Relaxed structures from a DFT study of an O vacancy near the interface of amorphous Al2O3 on amorphous SiO2

They can include metastable forms and reference structures, such as a clean host or a free molecule. Learned potentials proposed many of the starting structures, and made any amorphous part.

A periodic cell (Al52O147Si35, charge +1, net moment 1 μB), relaxed in HSE06:
234
Lattice="11 0 0 0 11 0 0 0 24.3453" pbc="T T T"
Al 5.411 1.031 0.164
Al 2.319 8.065 0.169
Al 2.571 2.932 0.265
O 2.958 6.253 0.292
Si 7.024 7.48 0.287
O 4.047 8.72 0.309
Si 9.163 5.434 0.389
Al 6.301 4.959 0.54
O 1.152 1.985 0.599
O 4.121 2.157 0.65
Al 0.664 0.24 0.88
Al 10.596 2.861 0.946
O 2.159 10.128 0.961
O 8.04 8.348 1.206
O 9.729 1.394 1.291
O 7.905 4.491 1.255
O 6.001 6.66 1.3
Al 9.839 7.922 1.44
Al 3.828 10.069 1.537
O 5.233 0.105 1.716
O 9.712 6.152 1.833
O 1.767 7.703 1.809
O 2.743 3.876 1.875
O 5.63 4.112 1.977
Al 2.519 6.065 2.069
Al 4.31 3.057 2.24
O 0.023 3.636 2.484
Al 8.61 1.167 2.592
O 0.495 10.658 2.619
Al 1.608 9.221 2.74
Al 7.704 8.999 2.942
O 7.585 10.749 2.877
O 7.187 2.189 3.044
Al 7.247 4.047 2.955
Al 5.564 6.65 3.076
Al 10.328 5.134 3.156
O 9.395 8.54 3.239
O 3.334 9.674 3.192
Al 5.985 0.769 3.255
O 3.803 6.367 3.286
Al 1.577 3.608 3.369
O 1.402 5.484 3.394
O 6.331 8.139 3.544
O 4.532 1.953 3.608
O 8.796 4.38 3.798
O 1.715 1.859 3.861
Al 0.367 0.741 3.97
O 9.692 1.331 3.988
O 6.331 5.365 4.064
O 1.097 8.447 4.264
O 10.19 6.232 4.51
Al 10.397 7.928 4.529
O 2.904 3.89 4.562
O 5.598 10.669 4.645
Al 2.812 5.697 4.786
Al 3.988 9.922 4.829
Al 3.233 2.083 4.918
Al 9.52 2.338 5.411
O 10.973 3.31 5.433
Al 8.993 5.251 5.427
O 0.4 10.82 5.485
O 3.097 0.305 5.554
Al 6.13 5.76 5.841
O 3.485 8.527 5.818
O 4.224 5.643 5.922
O 7.844 6.538 5.932
O 8.197 9.666 5.899
Al 1.497 8.297 6.02
Al 6.724 10.733 6.036
O 8.442 3.566 6.09
O 1.776 6.545 6.214
O 10.524 8.46 6.21
Al 9.87 10.225 6.42
O 6.721 1.352 6.497
Al 1.725 0.069 6.618
O 9.575 1.099 6.671
O 3.493 2.601 6.687
O 6.009 4.178 6.727
Al 7.354 8.151 6.729
Al 4.277 4.165 6.921
O 10.053 5.422 6.922
Al 7.158 2.888 7.018
Al 10.953 3.937 7.035
O 5.9 7.073 7.127
O 6.066 9.487 7.081
Al 4.246 7.73 7.276
O 1.65 9.491 7.456
O 1.589 4.232 7.591
O 1.27 1.37 7.7
Al 1.735 5.965 7.984
Al 9.631 6.653 8.078
Al 2.42 2.744 8.18
O 10.042 10.373 8.213
Al 10.499 1.204 8.274
O 3.413 6.511 8.326
O 8.431 8.036 8.296
O 10.118 3.028 8.355
O 3.987 9.043 8.513
O 0.276 6.799 8.723
O 7.307 3.147 8.806
O 4.122 3.878 8.751
Al 5.656 9.733 8.807
O 8.44 5.614 8.99
Al 2.373 9.376 9.082
Al 8.803 9.621 9.202
O 7.288 10.494 9.191
Al 8.913 3.896 9.349
Al 5.77 3.699 9.545
Al 7.063 6.663 9.524
O 5.059 0.295 9.566
O 6.065 8.196 9.738
O 5.736 5.433 9.795
O 1.991 2.681 9.889
O 1.932 5.411 9.898
Al 3.839 5.583 9.868
O 2.41 10.832 10.045
O 10.864 0.996 10.131
Al 6.689 0.77 10.347
O 1.899 8.126 10.407
Al 0.647 6.691 10.516
Al 1.573 1.25 10.821
O 8.315 1.379 10.755
O 9.898 4.196 10.794
O 9.336 9.936 10.822
O 5.826 2.58 10.938
Al 4.079 10.909 10.989
Si 9.61 0.48 11.111
Al 1.655 4.018 11.103
O 10.13 7.362 11.065
O 4.13 6.829 11.223
O 7.485 7.018 11.248
Al 5.718 7.869 11.457
O 4.054 9.222 11.54
O 3.367 4.174 11.601
Si 3.032 7.992 11.606
O 5.894 0.042 11.828
O 7.635 4.042 11.919
O 3.096 0.935 12.062
O 0.983 2.537 12.147
O 1.01 5.548 12.098
Si 8.903 7.205 12.09
Si 9.187 4.373 12.246
Si 6.407 3.148 12.398
O 10.173 0.759 12.604
O 9.188 5.829 12.899
O 2.25 7.654 12.965
O 5.979 8.245 13.096
Si 10.794 2.12 13.233
Si 3.749 4.089 13.178
O 5.368 4.116 13.177
O 8.62 8.341 13.202
O 6.823 1.911 13.343
O 9.772 3.345 13.323
Si 6.2 0.409 13.396
Si 1.674 6.196 13.463
Si 3.333 1.126 13.683
O 3.296 2.72 13.931
O 2.939 5.282 13.926
Si 7.232 8.718 13.969
O 4.751 0.491 14.103
O 7.169 10.356 14.11
O 2.211 0.278 14.452
O 0.586 6.4 14.606
O 0.196 1.797 14.748
O 7.187 8.014 15.405
Si 1.092 0.71 15.546
Si 10.978 6.54 16.105
O 0.272 10.457 16.1
O 9.748 5.518 16.373
O 10.445 8.046 16.364
O 1.848 1.425 16.749
Si 6.885 7.928 16.982
O 1.173 6.192 17.113
Si 10.724 9.401 17.202
O 5.425 7.289 17.264
O 7.015 9.473 17.52
O 8.136 1.226 17.616
O 7.834 6.794 17.634
Si 8.825 5.526 17.718
O 1.543 3.717 17.838
O 8.138 4.037 17.854
O 3.122 8.133 17.888
O 9.441 10.004 17.951
O 3.458 5.564 18.147
Si 7.983 10.649 18.144
Si 1.809 2.176 18.157
Si 1.867 5.245 18.206
Si 4.213 7.004 18.265
O 0.733 9.055 18.402
Si 7.994 2.577 18.571
O 3.232 1.993 18.903
Si 2.228 8.947 18.945
O 9.752 5.899 18.986
O 2.84 10.418 19.026
O 0.693 1.485 19.129
O 6.531 2.35 19.259
O 7.388 10.879 19.648
O 1.223 5.503 19.676
O 9.075 2.542 19.795
O 4.647 7.154 19.836
Si 3.345 0.688 19.86
O 4.864 0.446 20.227
Si 6.355 1.022 20.191
Si 10.726 5.753 20.26
O 2.325 8.169 20.372
Si 0.72 1.078 20.716
O 2.298 0.883 21.101
Si 3.642 7.512 21.061
O 10.82 10.787 21.076
Si 9.679 3.061 21.215
O 10.081 4.592 21.154
O 10.774 6.966 21.294
O 0.054 2.28 21.557
O 6.607 1.405 21.714
O 3.39 6.244 22.026
O 4.279 8.681 21.984
O 8.621 2.848 22.419
Si 10.097 10.466 22.518
O 9.741 8.899 22.561
O 8.693 0.24 22.706
Si 10.744 7.646 22.747
Si 7.76 1.538 22.82
O 1.228 8.045 23.214
O 2.65 4.02 23.31
Si 4.943 9.195 23.326
Si 3.566 5.335 23.359
O 4.955 10.773 23.432
O 5.104 4.965 23.646
O 6.354 8.432 23.552
O 0.078 10.807 23.704
O 7.727 6.146 23.98
O 10.052 6.818 24.002
O 6.972 1.694 24.222
O 10.104 4.204 24.316

A periodic cell (Al52O147Si35), relaxed in HSE06:
234
Lattice="11 0 0 0 11 0 0 0 24.3453" pbc="T T T"
Al 2.398 8.482 0.086
Al 5.325 0.969 0.159
Al 2.513 2.927 0.165
O 2.891 6.257 0.246
Si 7.141 7.429 0.285
O 4.215 8.606 0.297
O 1.078 1.954 0.411
Si 8.909 5.157 0.438
O 4.071 2.159 0.54
Al 6.003 4.816 0.586
O 2.502 10.227 0.716
Al 1.032 0.201 0.766
Al 10.518 2.781 0.858
O 9.406 1.545 1.178
O 7.651 4.36 1.155
O 6.064 6.54 1.182
Al 9.813 7.782 1.317
O 8.056 8.288 1.348
O 9.568 6.032 1.671
O 1.843 7.962 1.706
O 5.159 0.191 1.769
O 2.64 3.72 1.796
Al 4.131 9.738 1.775
Al 2.361 6.276 1.937
O 5.437 4.105 2.079
Al 4.17 2.946 2.195
O 10.917 3.528 2.412
O 0.662 10.861 2.498
Al 8.489 1.244 2.564
O 5.535 8.598 2.691
O 10.482 8.567 2.695
O 7.478 10.825 2.832
Al 5.377 6.816 2.872
Al 1.365 9.227 2.863
Al 7.113 4.122 2.987
Al 10.313 5.119 3.009
O 1.172 5.527 2.995
Al 7.288 9.073 3.013
O 7.089 2.28 3.117
Al 1.51 3.679 3.219
O 3.657 6.439 3.196
O 3.106 9.851 3.225
Al 5.925 0.88 3.275
O 4.417 2.014 3.661
O 8.736 4.389 3.701
Al 0.329 0.873 3.897
O 9.613 1.361 3.941
O 1.655 2.001 3.918
O 6.332 5.679 3.896
O 10.132 6.284 4.317
Al 10.443 7.962 4.358
O 2.745 4.071 4.462
O 1.139 8.506 4.498
Al 3.849 10.317 4.726
O 5.524 10.847 4.689
Al 3.01 5.755 4.788
Al 3.154 2.352 5.007
Al 9.391 2.422 5.342
Al 9.088 5.219 5.338
O 10.84 3.398 5.361
O 0.276 10.892 5.413
Al 7.816 8.286 5.524
O 2.99 0.557 5.638
Al 6.198 5.98 5.74
O 3.588 8.833 5.66
O 4.389 5.704 5.822
O 7.982 6.455 5.934
O 9.743 8.562 5.863
Al 1.941 8.331 6.01
O 7.916 10.104 6.03
O 8.36 3.67 6.063
Al 6.468 0.069 6.231
O 1.981 6.591 6.167
O 6.069 7.743 6.153
Al 9.653 10.448 6.311
Al 1.572 0.15 6.583
O 6.51 1.706 6.611
O 9.509 1.265 6.655
O 3.518 2.981 6.708
O 10.251 5.49 6.731
Al 4.749 8.547 6.922
Al 10.944 3.924 7.003
O 6.103 4.638 7.025
Al 7.09 3.194 7.149
Al 4.34 4.566 7.274
O 5.592 10.027 7.286
O 1.682 9.512 7.368
O 1.245 1.464 7.684
O 1.503 4.23 7.683
Al 9.751 6.737 7.802
Al 1.827 5.929 7.88
O 10.069 10.482 8.082
Al 2.491 2.815 8.238
Al 10.479 1.3 8.268
O 3.533 5.876 8.343
O 10.092 3.099 8.353
O 0.418 6.908 8.511
O 8.769 8.072 8.5
O 3.997 8.757 8.544
O 8.655 5.652 8.807
O 7.332 3.279 8.957
O 4.251 3.639 8.992
Al 2.432 9.387 9.027
Al 5.699 9.619 9.018
Al 8.926 9.7 9.154
O 7.315 10.372 9.325
Al 8.948 3.984 9.368
Al 7.699 7.006 9.428
O 6.201 7.926 9.645
O 5.051 0.12 9.739
O 1.935 2.719 9.933
Al 5.82 3.644 9.852
O 2.423 10.855 9.978
O 10.827 1.021 10.117
Al 3.725 5.321 10.127
O 1.767 5.438 10.172
Al 0.691 6.859 10.289
O 1.897 8.197 10.304
O 5.625 5.293 10.404
Al 6.666 0.634 10.523
Al 1.564 1.231 10.794
O 9.537 9.855 10.757
O 8.296 1.215 10.89
O 9.76 4.134 10.894
Si 9.654 0.396 11.145
O 5.914 2.401 11.122
O 4 6.853 11.134
Al 4.02 10.825 11.128
O 7.771 6.751 11.153
Al 5.849 6.966 11.247
O 10.313 7.237 11.198
Al 1.534 3.94 11.278
Si 2.931 7.969 11.622
O 3.329 4.139 11.691
O 3.685 9.309 11.875
O 5.812 10.909 11.954
O 3.074 0.967 12.081
O 0.928 2.349 12.169
O 7.581 3.974 12.248
Si 9.048 7.062 12.16
Si 9.164 4.271 12.393
Si 6.428 2.953 12.617
O 0.905 4.941 12.595
O 10.19 0.592 12.656
O 1.979 7.357 12.755
O 6.012 7.758 12.806
O 9.253 5.733 13.05
O 8.581 8.239 13.155
Si 10.771 1.973 13.283
Si 3.701 4.018 13.289
O 9.723 3.164 13.393
O 5.305 3.855 13.35
Si 6.096 0.237 13.513
O 6.861 1.681 13.519
Si 1.632 5.969 13.569
Si 3.24 1.098 13.712
Si 7.085 8.403 13.812
O 3.104 2.683 14.006
O 3.065 5.304 14.043
O 6.895 10.007 14.13
O 4.657 0.502 14.192
O 2.145 0.2 14.468
O 0.137 1.697 14.818
O 0.673 6.394 14.773
O 7.044 7.71 15.266
Si 1.061 0.633 15.592
Si 10.986 6.529 16.212
O 0.265 10.375 16.159
O 10.358 8.005 16.433
O 9.805 5.449 16.472
O 1.812 1.362 16.793
Si 6.866 7.836 16.86
O 5.397 7.283 17.245
O 1.144 6.301 17.297
Si 10.7 9.344 17.265
O 7.097 9.414 17.29
O 8.156 1.192 17.606
O 7.797 6.729 17.581
O 1.684 3.768 17.704
Si 8.847 5.529 17.787
O 3.212 8.317 17.934
O 8.205 4.021 17.974
O 9.447 9.982 18.034
Si 1.862 2.236 18.124
Si 7.965 10.588 18.062
Si 1.85 5.259 18.283
O 3.412 5.683 18.278
Si 4.218 7.098 18.3
O 0.727 8.996 18.446
Si 8.021 2.522 18.6
O 3.298 2.007 18.834
O 9.744 6.081 19.026
Si 2.219 8.994 19.004
O 0.748 1.716 19.198
O 6.542 2.286 19.25
O 2.647 10.51 19.248
O 7.272 10.75 19.524
O 1.108 5.279 19.732
O 4.723 7.226 19.846
Si 3.334 0.795 19.909
O 9.068 2.425 19.853
O 4.836 0.434 20.231
Si 6.351 0.938 20.151
Si 10.661 5.752 20.324
O 2.356 8.117 20.36
Si 0.801 1.406 20.803
O 9.715 4.694 21.086
Si 3.687 7.51 21.067
O 2.386 1.23 21.172
Si 9.579 3.124 21.237
O 10.965 0.124 21.276
O 10.964 6.816 21.471
O 0.084 2.619 21.582
O 6.692 1.257 21.661
O 3.388 6.207 21.955
O 4.375 8.629 21.999
O 9.964 8.999 22.163
O 8.566 2.815 22.45
Si 10.165 10.536 22.571
Si 0.02 7.881 22.676
O 8.736 0.231 22.828
Si 7.731 1.486 22.856
O 1.546 8.325 22.966
O 2.522 4.041 23.236
Si 3.446 5.348 23.321
Si 5.082 9.125 23.328
O 5.122 10.694 23.39
O 6.514 8.379 23.526
O 4.983 4.896 23.594
O 8.022 6.245 23.916
O 10.983 10.564 23.943
O 10.474 7.447 24.135
O 6.847 1.716 24.182
O 10.009 4.167 24.251

A periodic cell (Al52O148Si35), relaxed in r2SCAN:
235
Lattice="11 0 0 0 11 0 0 0 24.3453" pbc="T T T"
Al 2.391 8.241 0.096
Al 5.336 0.897 0.164
Al 2.495 2.837 0.186
O 2.859 6.213 0.212
Si 7.126 7.309 0.276
Si 8.918 5.044 0.443
O 4.205 8.545 0.371
O 1.073 1.847 0.452
O 4.051 2.063 0.567
Al 6.002 4.7 0.579
O 2.421 10.119 0.673
Al 0.95 0.084 0.78
Al 10.521 2.696 0.883
O 9.408 1.457 1.202
O 7.657 4.253 1.164
O 6.051 6.427 1.176
Al 9.834 7.665 1.279
O 8.066 8.184 1.314
O 9.608 5.924 1.662
O 1.797 7.787 1.721
Al 3.889 9.809 1.691
O 5.137 0.056 1.754
O 2.615 3.672 1.814
Al 2.37 6.104 1.964
O 5.433 3.999 2.074
Al 4.147 2.874 2.224
O 10.924 3.483 2.414
O 0.63 10.673 2.503
Al 8.486 1.167 2.594
O 10.462 8.418 2.675
O 7.492 10.723 2.822
Al 5.39 6.657 2.901
O 5.737 8.361 2.936
Al 1.249 8.996 2.916
Al 7.371 8.978 2.895
Al 7.116 4.007 3.014
O 7.062 2.163 3.125
Al 10.309 5.049 3.066
O 1.244 5.411 3.175
O 3.669 6.277 3.193
O 3.082 9.613 3.245
Al 5.902 0.733 3.28
Al 1.474 3.523 3.295
O 4.402 1.853 3.631
O 8.738 4.294 3.71
Al 0.306 0.651 3.913
O 1.62 1.798 3.875
O 6.324 5.521 3.917
O 9.638 1.27 3.952
O 8.297 8.285 4.194
O 10.12 6.19 4.37
Al 10.123 7.917 4.42
O 2.771 3.832 4.497
O 0.931 8.441 4.575
O 5.507 10.656 4.658
Al 2.865 5.584 4.758
Al 3.874 9.974 4.787
Al 3.124 2.059 4.947
Al 9.53 2.307 5.377
O 10.967 3.32 5.365
Al 9.076 5.139 5.386
O 0.184 10.751 5.478
O 2.939 0.287 5.574
Al 6.139 5.83 5.742
O 4.297 5.471 5.79
O 3.503 8.568 5.793
Al 7.797 8.089 5.945
O 7.897 6.271 5.991
Al 1.796 8.155 6.039
O 8.487 3.53 6.062
O 1.853 6.414 6.125
O 7.913 9.925 6.179
Al 6.423 10.862 6.211
O 9.789 8.266 6.27
O 5.993 7.526 6.405
O 6.521 1.515 6.529
Al 9.633 10.304 6.49
Al 1.549 10.962 6.594
O 9.497 1.165 6.716
O 3.532 2.608 6.698
O 6.127 4.302 6.758
O 10.2 5.46 6.807
Al 0.037 3.977 6.976
Al 4.408 4.137 6.951
Al 7.203 2.96 7.053
Al 4.537 8.203 7.238
O 5.464 9.841 7.197
O 1.582 9.366 7.438
O 1.669 4.217 7.575
O 1.227 1.325 7.661
Al 9.757 6.851 7.822
Al 1.909 5.961 7.942
Al 2.395 2.676 8.126
O 3.615 6.662 8.103
O 10.022 10.42 8.239
Al 10.467 1.255 8.296
O 10.217 3.096 8.326
O 8.527 8.066 8.54
O 0.422 6.827 8.624
O 7.41 3.223 8.838
O 4.306 4.035 8.779
O 8.644 5.688 8.849
O 3.924 9.069 8.77
Al 5.589 9.897 8.943
Al 2.282 9.388 9.14
Al 8.733 9.695 9.236
O 7.242 10.657 9.194
Al 9.021 4.02 9.273
Al 7.409 6.871 9.425
Al 5.926 3.869 9.611
Al 4.07 5.825 9.627
O 4.989 0.456 9.668
O 5.96 5.64 9.711
O 6.159 8.291 9.704
O 2.172 5.484 9.826
O 2.051 2.695 9.853
O 10.81 1.084 10.139
O 2.31 10.872 10.08
Al 6.651 0.912 10.417
Al 0.741 6.724 10.438
O 1.932 8.13 10.454
Al 1.529 1.312 10.84
O 9.789 4.206 10.829
O 8.281 1.459 10.88
O 9.287 10.012 10.856
O 5.902 2.736 11.011
Al 4.006 10.957 11.046
Al 1.832 4.069 11.055
O 4.236 6.893 11.15
O 10.293 7.445 11.085
Si 9.579 0.551 11.156
O 7.665 7.065 11.207
Al 5.904 7.739 11.38
Si 3.104 8.015 11.629
O 3.976 9.329 11.669
O 3.408 4.037 11.765
O 5.884 0.109 11.864
O 1.087 5.547 12.007
O 3.05 0.975 12.135
O 0.989 2.603 12.117
Si 9.061 7.277 12.089
O 7.587 4.205 12.211
Si 9.18 4.431 12.308
Si 6.397 3.211 12.545
O 10.217 0.807 12.629
O 9.326 5.906 12.913
O 2.355 7.582 12.984
O 6.071 8.229 13.005
Si 10.836 2.184 13.234
O 8.717 8.401 13.203
Si 3.7 4 13.338
Si 6.198 0.42 13.43
O 6.821 1.925 13.429
O 9.812 3.402 13.369
O 5.32 4.074 13.398
Si 1.678 6.163 13.435
Si 3.314 1.073 13.76
Si 7.289 8.727 13.919
O 2.849 5.204 14.028
O 3.246 2.645 14.123
O 7.182 10.355 14.116
O 4.749 0.451 14.152
O 2.212 0.193 14.533
O 0.556 6.419 14.553
O 0.268 1.842 14.746
O 7.212 7.99 15.347
Si 1.062 0.693 15.562
Si 10.964 6.556 16.058
O 0.169 10.464 16.068
O 10.384 8.046 16.33
O 9.77 5.501 16.38
O 1.76 1.334 16.843
Si 6.905 7.941 16.922
O 1.17 6.279 17.089
O 5.434 7.337 17.223
Si 10.702 9.385 17.183
O 7.05 9.495 17.444
O 8.192 1.234 17.633
O 1.694 3.771 17.643
O 7.824 6.792 17.597
Si 8.864 5.57 17.739
O 3.246 8.367 17.926
O 8.229 4.06 17.961
O 9.461 9.981 18.015
Si 1.849 2.258 18.139
Si 1.868 5.29 18.145
O 3.431 5.718 18.143
Si 8.004 10.646 18.132
Si 4.238 7.128 18.262
O 0.758 9.017 18.338
Si 8.036 2.57 18.613
O 3.292 2.024 18.84
O 9.794 6.091 18.964
Si 2.217 9.013 18.984
O 0.743 1.791 19.249
O 6.548 2.337 19.254
O 2.612 10.529 19.282
O 1.166 5.352 19.617
O 7.376 10.845 19.625
O 4.693 7.194 19.834
Si 3.342 0.808 19.915
O 9.072 2.454 19.874
O 4.857 0.424 20.173
Si 6.356 0.995 20.171
Si 10.719 5.765 20.253
O 2.333 8.109 20.332
Si 0.813 1.402 20.839
O 9.818 4.692 21.051
Si 3.641 7.458 21.055
O 2.409 1.252 21.194
O 0.014 0.071 21.258
Si 9.587 3.139 21.264
O 10.999 6.844 21.389
O 6.591 1.351 21.7
O 0.049 2.554 21.675
O 3.339 6.125 21.92
O 4.318 8.533 22.053
O 9.925 8.976 22.137
O 8.506 2.886 22.443
Si 10.136 10.519 22.527
Si 0.004 7.861 22.636
O 8.724 0.285 22.707
Si 7.704 1.527 22.843
O 1.53 8.284 22.964
O 2.496 3.96 23.256
Si 3.424 5.268 23.293
Si 5.056 9.038 23.367
O 5.128 10.613 23.397
O 6.483 8.268 23.53
O 4.96 4.82 23.591
O 8.024 6.132 23.916
O 10.887 10.519 23.936
O 10.449 7.358 24.071
O 6.85 1.68 24.209
O 10.025 4.062 24.242
